Relaxed point defects in Sr2MgCdAs2Se (P63mc)

Each is one defect in a periodic cell, named by the atoms that it adds and removes. Nearby atoms may have rearranged, and its site needn't be the most stable one. Unless it was free, the lattice is the bulk crystal's, which may come from another functional.

One Se vacancy (As28Cd14Mg14Se13Sr28), relaxed in r2SCAN:
97
Lattice="8.8365 7.6526 0 -19.882 -3.8263 0 -2.2091 -3.8263 22.4869" pbc="T T T"
Sr -13.255 0 1.884
Sr -8.836 -0.006 1.883
Sr -4.414 0.004 1.884
Sr 0.001 -0.017 1.899
Sr -6.633 3.829 1.884
Sr -2.224 3.834 1.899
Sr 2.224 3.835 1.899
As -17.673 -2.551 3.807
As -13.253 -2.551 3.81
As -11.046 1.277 3.81
As -6.628 1.275 3.807
As -2.209 1.275 3.806
As -0.001 5.102 3.807
As 4.416 5.101 3.81
Mg -15.463 -1.278 4.684
Mg -11.044 -1.274 4.684
Mg -6.629 -1.273 4.682
Mg -4.42 2.548 4.682
Mg -8.834 2.551 4.682
Mg 0 2.551 4.664
Mg 6.624 6.378 4.683
Cd -17.672 -2.551 6.577
Cd -13.254 -2.551 6.582
Cd -8.836 -2.55 6.577
Cd -11.045 1.276 6.583
Cd -6.627 1.276 6.581
Cd -2.208 1.276 6.577
Cd 4.419 5.102 6.582
As -15.464 -1.275 7.44
As -11.046 -1.276 7.44
As -6.627 -1.275 7.439
As -2.208 -1.275 7.44
As -8.836 2.55 7.439
As -4.419 2.551 7.439
As 0 2.551 7.434
Sr -15.464 -3.826 9.345
Sr -13.255 0 9.345
Sr -8.837 -0.001 9.345
Sr -4.418 0 9.345
Sr 0.001 0.002 9.344
Sr -2.208 3.825 9.343
Sr 2.207 3.826 9.344
Se -13.254 -2.551 11.239
Se -8.837 -2.551 11.239
Se -11.045 1.276 11.239
Se -6.627 1.275 11.239
Se -2.209 1.275 11.239
Se 2.209 1.275 11.239
Se 4.418 5.101 11.239
Sr -15.463 -3.826 13.127
Sr -11.045 -3.827 13.126
Sr -13.254 0.001 13.128
Sr -8.836 0 13.127
Sr -4.417 -0.001 13.128
Sr -0.001 0 13.127
Sr 2.21 3.827 13.127
As -17.673 -5.102 15.054
As -11.045 -1.276 15.054
As -6.627 -1.275 15.054
As -2.209 -1.276 15.06
As -4.418 2.551 15.054
As 0 2.551 15.054
As 4.419 2.551 15.054
Mg -13.254 -2.551 15.92
Mg -8.836 -2.551 15.921
Mg -4.418 -2.551 15.922
Mg -11.045 1.275 15.922
Mg -6.627 1.276 15.92
Mg -2.208 1.275 15.922
Mg 2.209 1.276 15.92
Cd -17.672 -5.104 17.82
Cd -13.254 -5.1 17.819
Cd -11.044 -1.276 17.82
Cd -6.629 -1.278 17.82
Cd -2.21 -1.276 17.834
Cd -0.002 2.553 17.82
Cd 4.415 2.551 17.82
As -19.881 -6.378 18.688
As -8.837 -2.55 18.686
As -4.42 -2.551 18.689
As -13.255 -2.55 18.685
As -6.626 1.275 18.686
As -2.209 1.276 18.688
As 2.207 1.275 18.686
Sr -15.464 -3.826 20.585
Sr -11.045 -3.832 20.586
Sr -6.624 -3.823 20.586
Sr -13.253 -0.015 20.567
Sr -8.841 0.003 20.586
Sr -4.432 0.007 20.568
Sr 0.013 0.008 20.567
Se -17.686 -5.094 22.481
Se -13.255 -5.116 22.481
Se -11.055 -1.271 22.481
Se -6.618 -1.269 22.481
Se 0.001 2.539 22.481
Se 4.431 2.56 22.481
